Relaxed structures from a DFT study of interstitial C at the Σ5 (310)[001] symmetric tilt grain boundary in L12 Al3Sc

They can include metastable forms and reference structures, such as a clean host or a free molecule. Learned potentials proposed many of the starting structures, and made any amorphous part.

A periodic cell (Al132CSc44), relaxed in r2SCAN with the first 24 atoms held:
177
Lattice="8.1732 0 0 4.0866 12.923 0 0 0 29.1493" pbc="T T T"
Al 3.065 8.679 0.652
Al 7.152 8.679 0.652
Al 3.065 2.18 0.864
Al 7.152 2.18 0.864
Al 1.022 0.281 1.239
Al 5.108 0.281 1.239
Al 5.108 6.674 1.205
Al 9.195 6.674 1.205
Al 3.065 4.714 1.862
Al 7.152 4.714 1.862
Sc 7.152 11.267 1.947
Sc 11.238 11.267 1.947
Al 3.065 8.885 27.265
Al 7.152 8.885 27.265
Al 3.065 2.257 27.366
Al 7.152 2.257 27.366
Sc 5.108 10.694 28.375
Sc 9.195 10.694 28.375
Al 7.152 12.734 28.604
Al 11.238 12.734 28.604
Sc 5.108 3.984 28.725
Sc 9.195 3.984 28.725
Al 3.065 6.12 28.768
Al 7.152 6.12 28.768
Al 5.108 9.313 2.43
Al 9.195 9.313 2.43
Al 1.022 2.919 2.504
Al 5.109 2.92 2.503
Sc 3.065 7.36 3.213
Sc 7.152 7.36 3.213
Al 3.066 0.923 3.255
Al 7.151 0.923 3.255
Al 5.108 5.432 3.849
Al 9.195 5.432 3.847
Al 5.107 11.912 3.849
Al 9.194 11.912 3.85
Sc 3.065 3.52 4.538
Sc 7.152 3.52 4.538
Al 7.151 9.954 4.486
Al 11.237 9.954 4.486
Al 5.108 8.02 5.141
Al 9.195 8.02 5.141
Al 1.022 1.568 5.154
Al 5.108 1.568 5.153
Al 3.065 6.087 5.808
Al 7.15 6.087 5.807
Sc 7.15 12.549 5.787
Sc 11.238 12.549 5.788
Al 5.107 10.603 6.432
Al 9.194 10.605 6.433
Al 5.108 4.155 6.466
Al 9.194 4.155 6.466
Al 3.064 2.206 7.113
Al 7.15 2.206 7.113
Sc 3.062 8.663 7.099
Sc 7.151 8.662 7.098
Al 1.02 0.272 7.738
Al 5.107 0.277 7.734
Al 5.107 6.729 7.732
Al 9.194 6.727 7.733
Sc 3.064 4.795 8.411
Sc 7.149 4.794 8.411
Al 7.15 11.252 8.366
Al 11.236 11.252 8.366
Al 5.106 9.299 9.029
Al 9.193 9.296 9.032
Al 1.019 2.851 9.062
Al 5.106 2.85 9.062
Sc 3.067 0.895 9.688
Sc 7.145 0.895 9.689
Al 3.064 7.366 9.73
Al 7.15 7.366 9.729
Al 5.105 5.474 10.348
Al 9.192 5.474 10.349
Al 5.106 11.899 10.312
Al 9.193 11.897 10.299
Sc 7.154 9.959 10.895
Sc 11.232 9.958 10.895
Al 3.064 3.455 10.998
Al 7.15 3.455 10.999
Al 1.021 1.562 11.623
Al 5.107 1.517 11.662
Al 5.107 8.068 11.745
Al 9.192 8.07 11.758
Sc 3.066 6.031 12.354
Sc 7.147 6.031 12.353
Al 7.137 12.468 12.35
Al 11.247 12.467 12.352
Al 5.106 4.052 12.677
Al 9.194 4.063 12.678
Al 5.107 10.634 12.77
Al 9.193 10.665 12.788
Sc 3.08 2.278 13.767
Sc 7.134 2.276 13.768
Al 1.02 0.232 13.997
Al 5.105 0.188 14.048
Sc 3.048 8.917 14.136
Sc 7.167 8.917 14.135
Al 5.108 6.803 14.186
Al 9.194 6.791 14.183
Al 5.11 4.243 15.224
Al 9.196 4.236 15.215
Al 5.109 10.568 15.4
Al 9.191 10.731 15.441
Al 3.062 6.244 15.781
Al 7.154 6.244 15.78
Al 7.167 12.657 15.848
Al 11.226 12.656 15.843
C 5.112 12.461 15.889
Al 9.196 8.178 16.44
Sc 1.022 1.683 16.542
Sc 5.108 1.659 16.527
Al 5.109 8.157 16.466
Al 3.076 3.625 17.004
Al 7.14 3.624 17.006
Al 7.175 9.963 17.083
Al 11.212 9.965 17.081
Sc 9.196 5.544 17.797
Sc 5.108 5.562 17.802
Al 5.109 11.976 17.85
Al 9.194 11.998 17.844
Al 3.056 7.478 18.433
Al 7.16 7.478 18.432
Al 3.087 1.027 18.454
Al 7.129 1.025 18.453
Al 1.023 2.983 19.09
Al 5.109 2.97 19.07
Sc 5.108 9.391 19.106
Sc 9.194 9.393 19.119
Al 3.064 4.905 19.729
Al 7.152 4.905 19.728
Al 7.159 11.356 19.709
Al 11.23 11.356 19.711
Sc 1.022 0.382 20.36
Sc 5.109 0.37 20.387
Al 5.109 6.836 20.395
Al 9.196 6.835 20.395
Al 3.062 2.322 21.021
Al 7.153 2.322 21.02
Al 3.064 8.768 21.046
Al 7.153 8.768 21.046
Sc 5.108 4.26 21.684
Sc 9.195 4.269 21.692
Al 5.108 10.717 21.67
Al 9.196 10.711 21.69
Al 3.066 6.2 22.323
Al 7.151 6.201 22.323
Al 7.152 12.649 22.311
Al 11.24 12.65 22.31
Al 1.022 1.677 22.948
Al 5.108 1.676 22.953
Sc 5.109 8.139 22.996
Sc 9.196 8.133 23.002
Al 3.066 3.628 23.624
Al 7.152 3.627 23.623
Al 7.155 10.074 23.644
Al 11.238 10.074 23.643
Sc 5.109 12.025 24.245
Al 5.109 5.562 24.32
Al 9.195 5.564 24.322
Sc 9.195 12.028 24.252
Al 3.065 1.021 24.88
Al 7.154 1.021 24.879
Al 3.067 7.457 24.941
Al 7.153 7.457 24.941
Sc 1.022 2.966 25.489
Sc 5.108 2.964 25.489
Al 5.108 9.483 25.59
Al 9.195 9.484 25.592
Al 7.151 11.4 26.227
Al 11.238 11.4 26.227
Al 3.066 4.859 26.343
Al 7.151 4.86 26.343
Al 1.021 0.445 26.895
Al 5.108 0.444 26.897
Sc 5.108 6.898 26.943
Sc 9.195 6.898 26.945

A slab (Al132CSc44), relaxed in r2SCAN with the first 24 atoms held:
177
Lattice="8.1732 0 0 4.0866 12.923 0 0 0 42.1" pbc="T T F"
Al 3.065 2.261 19.645
Al 7.152 2.261 19.645
Al 3.065 8.894 19.55
Al 7.152 8.894 19.55
Sc 5.108 10.706 20.662
Sc 9.195 10.706 20.662
Al 7.152 12.741 20.888
Al 11.238 12.741 20.888
Sc 5.108 3.992 20.997
Sc 9.195 3.992 20.997
Al 3.065 6.126 21.046
Al 7.152 6.126 21.046
Al 3.065 8.679 22.084
Al 7.152 8.679 22.084
Al 3.065 2.187 22.296
Al 7.152 2.187 22.296
Al 5.108 6.667 22.637
Al 9.195 6.667 22.637
Al 1.022 0.276 22.675
Al 5.108 0.276 22.675
Al 3.065 4.716 23.289
Al 7.152 4.716 23.289
Sc 7.152 11.261 23.374
Sc 11.238 11.261 23.374
Al 5.108 6.749 6.495
Al 9.194 6.749 6.495
Sc 3.064 8.951 6.646
Sc 7.15 8.951 6.646
Al 5.104 4.3 7.476
Al 9.191 4.3 7.476
Al 5.11 10.805 7.562
Al 9.197 10.806 7.56
Al 7.152 12.476 8.048
Al 11.24 12.477 8.048
Al 3.066 6.316 8.169
Al 7.152 6.316 8.169
Sc 1.024 1.638 8.607
Sc 5.111 1.637 8.607
Al 5.105 8.256 8.775
Al 9.191 8.256 8.775
Al 3.063 3.639 9.278
Al 7.15 3.639 9.277
Al 7.153 10.036 9.412
Al 11.239 10.036 9.412
Al 5.109 11.98 10.047
Al 9.195 11.98 10.047
Sc 5.108 5.611 10.135
Sc 9.195 5.611 10.135
Al 3.065 1.011 10.6
Al 7.152 1.011 10.6
Al 3.066 7.519 10.752
Al 7.153 7.519 10.752
Al 1.024 2.968 11.285
Al 5.111 2.968 11.285
Sc 5.109 9.419 11.468
Sc 9.196 9.419 11.468
Al 3.066 4.884 12.008
Al 7.152 4.885 12.009
Al 7.153 11.373 11.992
Al 11.239 11.374 11.992
Sc 1.023 0.382 12.596
Sc 5.109 0.382 12.596
Al 5.109 6.838 12.707
Al 9.196 6.837 12.707
Al 3.066 2.324 13.254
Al 7.153 2.324 13.254
Al 3.064 8.786 13.364
Al 7.151 8.786 13.364
Sc 5.109 4.252 13.965
Sc 9.196 4.252 13.965
Al 5.11 10.738 13.975
Al 9.197 10.738 13.975
Al 3.066 6.196 14.622
Al 7.153 6.196 14.622
Al 7.153 12.67 14.571
Al 11.239 12.67 14.571
Al 1.022 1.679 15.209
Al 5.109 1.679 15.209
Sc 5.109 8.145 15.291
Sc 9.196 8.145 15.291
Al 3.066 3.627 15.897
Al 7.152 3.627 15.897
Al 7.152 10.089 15.929
Al 11.239 10.089 15.929
Sc 5.109 12.04 16.53
Sc 9.196 12.04 16.53
Al 5.109 5.564 16.607
Al 9.195 5.564 16.607
Al 3.065 1.031 17.149
Al 7.152 1.031 17.149
Al 3.065 7.458 17.228
Al 7.152 7.459 17.228
Sc 1.022 2.964 17.763
Sc 5.109 2.964 17.763
Al 5.109 9.494 17.878
Al 9.195 9.494 17.878
Al 7.153 11.413 18.508
Al 11.239 11.413 18.508
Al 3.066 4.864 18.62
Al 7.152 4.864 18.62
Al 1.022 0.453 19.177
Al 5.109 0.453 19.177
Sc 5.108 6.908 19.226
Sc 9.196 6.908 19.226
Al 1.022 2.925 23.929
Al 5.106 2.925 23.928
Al 5.108 9.307 23.867
Al 9.196 9.306 23.865
Sc 7.151 7.356 24.644
Al 3.064 0.916 24.684
Al 7.151 0.917 24.684
Sc 3.065 7.353 24.652
Al 5.111 5.431 25.288
Al 9.192 5.431 25.288
Al 5.11 11.903 25.28
Al 9.195 11.904 25.279
Al 7.152 9.945 25.922
Al 11.239 9.944 25.925
Sc 3.063 3.521 25.957
Sc 7.15 3.517 25.954
Al 1.021 1.565 26.579
Al 5.106 1.565 26.579
Al 5.108 8.011 26.584
Al 9.195 8.011 26.583
Al 7.15 6.077 27.241
Sc 7.152 12.54 27.219
Sc 11.238 12.54 27.213
Al 3.064 6.083 27.265
Al 5.107 4.145 27.899
Al 9.194 4.144 27.899
Al 5.108 10.596 27.874
Al 9.195 10.596 27.875
Al 3.064 2.206 28.532
Al 7.15 2.202 28.537
Sc 7.152 8.645 28.532
Sc 3.065 8.658 28.562
Al 1.022 0.27 29.163
Al 5.109 0.27 29.162
Al 5.115 6.726 29.212
Al 9.186 6.726 29.213
Sc 7.151 4.779 29.846
Al 7.151 11.244 29.823
Al 11.239 11.263 29.79
Sc 3.064 4.774 29.862
Al 1.016 2.836 30.486
Al 5.115 2.836 30.485
Al 5.133 9.313 30.465
Al 9.169 9.313 30.464
Sc 3.065 0.914 31.088
Sc 7.152 0.89 31.106
Al 3.064 7.34 31.183
Al 7.152 7.36 31.162
Al 5.132 11.92 31.748
Al 5.13 5.371 31.814
Al 9.173 5.369 31.814
Al 9.171 11.921 31.751
Al 3.063 3.435 32.447
Sc 7.152 9.931 32.438
Sc 11.237 10.021 32.356
Al 7.151 3.451 32.459
Al 1.017 1.511 33.105
Al 5.112 1.511 33.104
C 3.062 7.953 33.124
Al 5.043 8.1 33.292
Al 9.256 8.102 33.295
Sc 3.065 5.954 33.822
Sc 7.149 6.088 33.761
Al 7.151 12.518 33.821
Al 11.238 12.492 33.877
Al 5.159 4.058 34.283
Al 9.142 4.057 34.283
Al 5.147 10.78 34.282
Al 9.158 10.779 34.283
Sc 3.064 2.226 35.062
Sc 7.15 2.178 35.093
Al 1.036 0.243 35.597
Al 5.09 0.242 35.596

A slab (Al132CSc44), relaxed in r2SCAN with the first 24 atoms held:
177
Lattice="8.1732 0 0 4.0866 12.923 0 0 0 42.1" pbc="T T F"
Al 3.065 2.261 19.645
Al 7.152 2.261 19.645
Al 3.065 8.894 19.55
Al 7.152 8.894 19.55
Sc 5.108 10.706 20.662
Sc 9.195 10.706 20.662
Al 7.152 12.741 20.888
Al 11.238 12.741 20.888
Sc 5.108 3.992 20.997
Sc 9.195 3.992 20.997
Al 3.065 6.126 21.046
Al 7.152 6.126 21.046
Al 3.065 8.679 22.084
Al 7.152 8.679 22.084
Al 3.065 2.187 22.296
Al 7.152 2.187 22.296
Al 5.108 6.667 22.637
Al 9.195 6.667 22.637
Al 1.022 0.276 22.675
Al 5.108 0.276 22.675
Al 3.065 4.716 23.289
Al 7.152 4.716 23.289
Sc 7.152 11.261 23.374
Sc 11.238 11.261 23.374
Al 5.108 6.748 6.494
Al 9.195 6.749 6.494
Sc 3.065 8.951 6.645
Sc 7.15 8.951 6.646
Al 5.105 4.3 7.476
Al 9.191 4.3 7.476
Al 5.11 10.806 7.56
Al 9.197 10.805 7.56
Al 7.153 12.477 8.047
Al 11.239 12.477 8.047
Al 3.066 6.316 8.169
Al 7.153 6.316 8.168
Sc 1.024 1.637 8.606
Sc 5.111 1.637 8.607
Al 5.105 8.256 8.774
Al 9.192 8.256 8.774
Al 3.063 3.639 9.277
Al 7.15 3.639 9.277
Al 7.153 10.036 9.412
Al 11.239 10.036 9.412
Al 5.109 11.98 10.046
Al 9.196 11.98 10.046
Sc 5.109 5.611 10.134
Sc 9.195 5.611 10.134
Al 3.066 1.011 10.6
Al 7.152 1.011 10.6
Al 3.066 7.519 10.752
Al 7.153 7.519 10.752
Al 1.024 2.968 11.285
Al 5.111 2.968 11.285
Sc 5.109 9.419 11.467
Sc 9.196 9.419 11.467
Al 3.066 4.884 12.008
Al 7.153 4.884 12.008
Al 7.153 11.373 11.991
Al 11.239 11.373 11.991
Sc 1.023 0.382 12.596
Sc 5.109 0.381 12.595
Al 5.11 6.837 12.707
Al 9.196 6.837 12.707
Al 3.066 2.324 13.254
Al 7.153 2.324 13.254
Al 3.065 8.786 13.363
Al 7.151 8.786 13.364
Sc 5.109 4.252 13.965
Sc 9.196 4.252 13.964
Al 5.11 10.738 13.974
Al 9.196 10.738 13.974
Al 3.066 6.196 14.622
Al 7.153 6.196 14.622
Al 7.153 12.669 14.57
Al 11.239 12.669 14.57
Al 1.022 1.679 15.208
Al 5.109 1.679 15.208
Sc 5.109 8.145 15.291
Sc 9.196 8.145 15.291
Al 3.066 3.627 15.897
Al 7.153 3.627 15.897
Al 7.152 10.088 15.928
Al 11.239 10.088 15.929
Sc 5.109 12.04 16.53
Sc 9.196 12.04 16.53
Al 5.109 5.564 16.607
Al 9.195 5.564 16.607
Al 3.065 1.031 17.149
Al 7.152 1.031 17.148
Al 3.065 7.459 17.228
Al 7.152 7.459 17.228
Sc 1.022 2.964 17.763
Sc 5.109 2.964 17.763
Al 5.109 9.493 17.877
Al 9.196 9.494 17.878
Al 7.153 11.412 18.507
Al 11.239 11.413 18.507
Al 3.066 4.863 18.621
Al 7.153 4.864 18.62
Al 1.022 0.452 19.176
Al 5.109 0.452 19.176
Sc 5.108 6.908 19.226
Sc 9.195 6.908 19.226
Al 1.022 2.921 23.931
Al 5.106 2.921 23.931
Al 5.109 9.308 23.862
Al 9.196 9.308 23.863
Sc 3.065 7.353 24.646
Sc 7.151 7.353 24.644
Al 3.064 0.918 24.688
Al 7.151 0.916 24.683
Al 5.107 5.427 25.288
Al 9.195 5.426 25.287
Al 5.11 11.906 25.279
Al 9.195 11.906 25.279
Al 7.152 9.948 25.916
Al 11.239 9.949 25.914
Sc 3.063 3.513 25.969
Sc 7.15 3.515 25.958
Al 1.018 1.564 26.587
Al 5.11 1.564 26.587
Al 5.109 8.012 26.572
Al 9.194 8.012 26.572
Al 7.15 6.078 27.248
Sc 7.152 12.547 27.224
Sc 11.238 12.54 27.217
Al 3.064 6.076 27.256
Al 5.106 4.141 27.91
Al 9.195 4.141 27.91
Al 5.109 10.599 27.861
Al 9.194 10.599 27.861
Al 7.15 2.202 28.536
Sc 3.065 8.661 28.52
Sc 7.152 8.656 28.523
Al 3.064 2.209 28.567
Al 1.025 0.275 29.173
Al 5.106 0.275 29.173
Al 5.107 6.724 29.178
Al 9.195 6.723 29.179
Al 11.239 11.248 29.805
Al 7.151 11.251 29.807
Sc 3.064 4.787 29.892
Sc 7.151 4.779 29.857
Al 1.014 2.847 30.528
Al 5.117 2.847 30.528
Al 5.111 9.299 30.454
Al 9.191 9.299 30.455
Sc 3.065 0.898 31.148
Sc 7.152 0.898 31.098
Al 3.065 7.384 31.146
Al 7.152 7.367 31.169
Al 5.103 11.891 31.741
Al 9.201 11.891 31.742
Al 5.13 5.428 31.816
Al 9.173 5.428 31.815
Sc 11.239 9.95 32.348
Sc 7.152 9.97 32.346
Al 7.15 3.446 32.444
Al 3.063 3.45 32.503
Al 1.001 1.464 33.124
Al 5.129 1.464 33.123
Al 5.147 8.05 33.067
Al 9.156 8.049 33.065
Sc 7.152 6.021 33.767
Sc 3.063 6.155 33.757
Al 11.238 12.455 33.813
Al 7.152 12.398 33.888
Al 5.095 10.68 34.248
Al 9.21 10.679 34.249
C 3.065 4.116 34.461
Al 5.075 4.132 34.454
Al 9.227 4.134 34.457
Sc 3.065 2.066 35.136
Sc 7.15 2.193 35.08
Al 0.939 0.132 35.611
Al 5.188 0.13 35.612

A slab (Al132CSc44), relaxed in r2SCAN with the first 24 atoms held:
177
Lattice="8.1732 0 0 4.0866 12.923 0 0 0 42.1" pbc="T T F"
Al 3.065 2.261 19.645
Al 7.152 2.261 19.645
Al 3.065 8.894 19.55
Al 7.152 8.894 19.55
Sc 5.108 10.706 20.662
Sc 9.195 10.706 20.662
Al 7.152 12.741 20.888
Al 11.238 12.741 20.888
Sc 5.108 3.992 20.997
Sc 9.195 3.992 20.997
Al 3.065 6.126 21.046
Al 7.152 6.126 21.046
Al 3.065 8.679 22.084
Al 7.152 8.679 22.084
Al 3.065 2.187 22.296
Al 7.152 2.187 22.296
Al 5.108 6.667 22.637
Al 9.195 6.667 22.637
Al 1.022 0.276 22.675
Al 5.108 0.276 22.675
Al 3.065 4.716 23.289
Al 7.152 4.716 23.289
Sc 7.152 11.261 23.374
Sc 11.238 11.261 23.374
Al 5.152 6.683 6.48
Al 9.154 6.684 6.477
Sc 3.066 8.834 6.59
Sc 7.151 8.962 6.642
C 11.239 10.787 7.434
Al 5.12 4.268 7.495
Al 9.181 4.27 7.496
Al 5.067 10.776 7.487
Al 9.238 10.774 7.492
Al 7.152 12.415 7.96
Al 11.238 12.663 8.081
Al 3.066 6.291 8.167
Al 7.154 6.285 8.18
Sc 1.05 1.641 8.642
Sc 5.082 1.642 8.644
Al 5.149 8.201 8.775
Al 9.153 8.201 8.775
Al 3.063 3.635 9.302
Al 7.152 3.609 9.315
Al 7.153 10.035 9.402
Al 11.242 10.039 9.391
Al 5.136 11.997 10.046
Al 9.169 11.997 10.047
Sc 5.114 5.589 10.143
Sc 9.192 5.59 10.144
Al 3.066 1.013 10.623
Al 7.154 1.027 10.64
Al 3.067 7.515 10.7
Al 7.154 7.519 10.744
Al 1.019 2.964 11.313
Al 5.113 2.964 11.314
Sc 5.094 9.431 11.426
Sc 9.214 9.432 11.426
Al 3.067 4.884 12.016
Al 7.154 4.883 12.021
Al 7.154 11.365 11.992
Al 11.24 11.391 11.98
Sc 1.031 0.382 12.618
Sc 5.102 0.383 12.617
Al 5.109 6.845 12.699
Al 9.199 6.845 12.698
Al 3.066 2.326 13.268
Al 7.153 2.322 13.268
Al 3.065 8.798 13.34
Al 7.152 8.792 13.342
Sc 5.109 4.259 13.975
Sc 9.196 4.259 13.974
Al 5.11 10.734 13.966
Al 9.198 10.734 13.967
Al 3.066 6.201 14.622
Al 7.153 6.204 14.619
Al 7.153 12.665 14.576
Al 11.239 12.663 14.573
Al 1.024 1.681 15.216
Al 5.109 1.68 15.217
Sc 5.106 8.147 15.283
Sc 9.2 8.147 15.283
Al 3.065 3.632 15.904
Al 7.153 3.63 15.902
Al 7.153 10.088 15.921
Al 11.239 10.089 15.928
Sc 5.11 12.039 16.529
Sc 9.196 12.039 16.53
Al 5.108 5.569 16.609
Al 9.196 5.569 16.608
Al 3.065 1.031 17.154
Al 7.152 1.03 17.152
Al 3.066 7.462 17.226
Al 7.152 7.465 17.224
Sc 1.022 2.966 17.766
Sc 5.109 2.966 17.766
Al 5.109 9.494 17.875
Al 9.196 9.494 17.875
Al 7.153 11.412 18.508
Al 11.239 11.411 18.508
Al 3.066 4.867 18.621
Al 7.152 4.867 18.62
Al 1.022 0.452 19.178
Al 5.109 0.453 19.178
Sc 5.109 6.911 19.226
Sc 9.195 6.911 19.226
Al 1.021 2.923 23.929
Al 5.107 2.923 23.929
Al 5.109 9.308 23.864
Al 9.196 9.308 23.864
Sc 3.065 7.354 24.644
Sc 7.151 7.354 24.644
Al 3.064 0.916 24.686
Al 7.151 0.915 24.686
Al 5.108 5.429 25.287
Al 9.194 5.429 25.287
Al 5.109 11.904 25.281
Al 9.196 11.904 25.281
Al 7.152 9.946 25.919
Al 11.239 9.945 25.919
Sc 3.063 3.516 25.958
Sc 7.15 3.515 25.958
Al 1.021 1.564 26.587
Al 5.107 1.564 26.587
Al 5.108 8.012 26.575
Al 9.195 8.012 26.575
Al 3.064 6.079 27.248
Al 7.15 6.079 27.248
Sc 7.152 12.541 27.221
Sc 11.238 12.541 27.221
Al 5.107 4.146 27.903
Al 9.194 4.146 27.903
Al 5.108 10.597 27.869
Al 9.194 10.597 27.869
Al 3.064 2.208 28.544
Al 7.15 2.208 28.544
Sc 3.065 8.655 28.533
Sc 7.152 8.654 28.532
Al 1.022 0.277 29.169
Al 5.109 0.277 29.169
Al 5.108 6.727 29.18
Al 9.194 6.727 29.18
Al 7.152 11.25 29.812
Al 11.239 11.25 29.812
Sc 3.064 4.791 29.867
Sc 7.151 4.791 29.866
Al 1.022 2.849 30.499
Al 5.109 2.849 30.499
Al 5.108 9.301 30.47
Al 9.195 9.301 30.47
Sc 3.065 0.907 31.114
Sc 7.152 0.907 31.114
Al 3.064 7.376 31.181
Al 7.151 7.376 31.181
Al 5.109 11.906 31.743
Al 9.195 11.906 31.744
Al 5.108 5.422 31.834
Al 9.195 5.422 31.834
Sc 7.152 9.973 32.369
Sc 11.239 9.973 32.369
Al 3.064 3.471 32.478
Al 7.151 3.471 32.478
Al 1.022 1.52 33.117
Al 5.108 1.52 33.117
Al 5.107 8.034 33.09
Al 9.194 8.034 33.09
Sc 3.064 6.075 33.779
Sc 7.151 6.075 33.779
Al 7.152 12.476 33.857
Al 11.238 12.476 33.857
Al 5.108 4.102 34.297
Al 9.194 4.102 34.297
Al 5.11 10.725 34.255
Al 9.197 10.725 34.255
Sc 3.064 2.188 35.085
Sc 7.151 2.188 35.085
Al 1.02 0.212 35.593
Al 5.106 0.212 35.593

A slab (Al132CSc44), relaxed in r2SCAN with the first 24 atoms held:
177
Lattice="8.1732 0 0 4.0866 12.923 0 0 0 42.1" pbc="T T F"
Al 3.065 2.261 19.645
Al 7.152 2.261 19.645
Al 3.065 8.894 19.55
Al 7.152 8.894 19.55
Sc 5.108 10.706 20.662
Sc 9.195 10.706 20.662
Al 7.152 12.741 20.888
Al 11.238 12.741 20.888
Sc 5.108 3.992 20.997
Sc 9.195 3.992 20.997
Al 3.065 6.126 21.046
Al 7.152 6.126 21.046
Al 3.065 8.679 22.084
Al 7.152 8.679 22.084
Al 3.065 2.187 22.296
Al 7.152 2.187 22.296
Al 5.108 6.667 22.637
Al 9.195 6.667 22.637
Al 1.022 0.276 22.675
Al 5.108 0.276 22.675
Al 3.065 4.716 23.289
Al 7.152 4.716 23.289
Sc 7.152 11.261 23.374
Sc 11.238 11.261 23.374
Al 5.136 6.819 6.462
Al 9.167 6.819 6.463
Sc 7.151 8.991 6.622
Sc 3.064 9.005 6.661
Al 5.284 4.371 7.418
Al 9.014 4.367 7.415
Al 5.183 10.859 7.537
Al 9.122 10.853 7.536
Al 11.236 12.389 7.993
Al 3.066 6.295 8.081
Al 7.153 12.589 8.092
Al 7.152 6.373 8.172
C 3.065 1.597 8.649
Sc 0.896 1.671 8.595
Sc 5.236 1.675 8.597
Al 5.098 8.277 8.768
Al 9.203 8.276 8.768
Al 3.064 3.583 9.054
Al 7.152 3.715 9.391
Al 11.238 10.03 9.42
Al 7.152 10.056 9.424
Sc 5.073 5.587 10.115
Sc 9.23 5.588 10.115
Al 5.08 11.954 10.063
Al 9.223 11.952 10.063
Al 3.065 1.019 10.617
Al 7.153 1 10.66
Al 3.066 7.501 10.739
Al 7.152 7.515 10.729
Al 1.022 2.98 11.315
Al 5.109 2.978 11.316
Sc 5.111 9.406 11.47
Sc 9.192 9.405 11.471
Al 7.152 11.376 11.949
Al 3.065 4.877 12.018
Al 7.153 4.897 12.007
Al 11.24 11.356 12.01
Sc 1.023 0.38 12.601
Sc 5.109 0.379 12.602
Al 5.106 6.83 12.699
Al 9.2 6.829 12.699
Al 3.066 2.331 13.255
Al 7.152 2.329 13.252
Al 3.065 8.774 13.364
Al 7.151 8.779 13.365
Sc 5.107 4.256 13.972
Sc 9.197 4.256 13.972
Al 5.113 10.731 13.973
Al 9.194 10.731 13.973
Al 3.066 6.197 14.619
Al 7.152 6.199 14.624
Al 7.152 12.673 14.561
Al 11.24 12.669 14.572
Al 1.021 1.68 15.211
Al 5.11 1.68 15.212
Sc 5.11 8.141 15.291
Sc 9.195 8.141 15.29
Al 3.066 3.627 15.903
Al 7.152 3.627 15.898
Al 7.152 10.084 15.928
Al 11.239 10.086 15.925
Sc 5.111 12.04 16.525
Sc 9.194 12.04 16.525
Al 5.108 5.565 16.61
Al 9.196 5.565 16.61
Al 3.065 1.032 17.148
Al 7.152 1.03 17.149
Al 3.065 7.459 17.228
Al 7.151 7.459 17.23
Sc 1.021 2.964 17.764
Sc 5.11 2.965 17.764
Al 5.109 9.494 17.876
Al 9.195 9.494 17.876
Al 7.153 11.412 18.505
Al 11.239 11.412 18.505
Al 3.066 4.865 18.624
Al 7.152 4.865 18.623
Al 1.023 0.452 19.175
Al 5.109 0.452 19.175
Sc 5.108 6.91 19.227
Sc 9.196 6.91 19.227
Al 1.021 2.923 23.929
Al 5.107 2.923 23.929
Al 5.109 9.308 23.863
Al 9.196 9.308 23.863
Sc 3.065 7.354 24.644
Sc 7.151 7.354 24.644
Al 3.064 0.916 24.686
Al 7.151 0.916 24.686
Al 5.108 5.429 25.287
Al 9.194 5.43 25.287
Al 5.109 11.904 25.281
Al 9.195 11.904 25.281
Al 7.152 9.946 25.919
Al 11.239 9.946 25.919
Sc 3.063 3.516 25.958
Sc 7.15 3.516 25.958
Al 1.021 1.565 26.587
Al 5.107 1.565 26.587
Al 5.109 8.012 26.575
Al 9.195 8.012 26.575
Al 3.064 6.079 27.248
Al 7.15 6.079 27.248
Sc 7.152 12.541 27.221
Sc 11.239 12.541 27.221
Al 5.107 4.146 27.903
Al 9.194 4.146 27.903
Al 5.108 10.597 27.869
Al 9.195 10.597 27.869
Al 3.064 2.208 28.544
Al 7.15 2.208 28.544
Sc 3.065 8.655 28.533
Sc 7.152 8.655 28.533
Al 1.022 0.277 29.169
Al 5.109 0.277 29.169
Al 5.108 6.727 29.18
Al 9.194 6.727 29.18
Al 7.152 11.25 29.812
Al 11.239 11.25 29.812
Sc 3.064 4.791 29.866
Sc 7.151 4.791 29.866
Al 1.022 2.849 30.498
Al 5.109 2.849 30.498
Al 5.108 9.301 30.47
Al 9.195 9.301 30.47
Sc 3.065 0.907 31.114
Sc 7.152 0.907 31.114
Al 3.064 7.376 31.181
Al 7.151 7.376 31.181
Al 5.109 11.906 31.743
Al 9.195 11.906 31.743
Al 5.108 5.422 31.834
Al 9.195 5.422 31.834
Sc 7.152 9.973 32.369
Sc 11.239 9.973 32.369
Al 3.064 3.471 32.478
Al 7.151 3.471 32.478
Al 1.022 1.52 33.117
Al 5.108 1.52 33.117
Al 5.107 8.034 33.09
Al 9.194 8.034 33.09
Sc 3.064 6.075 33.779
Sc 7.151 6.075 33.779
Al 7.152 12.476 33.857
Al 11.238 12.476 33.857
Al 5.108 4.102 34.296
Al 9.195 4.102 34.296
Al 5.11 10.725 34.255
Al 9.197 10.725 34.255
Sc 3.064 2.188 35.084
Sc 7.151 2.188 35.084
Al 1.02 0.212 35.593
Al 5.106 0.212 35.593
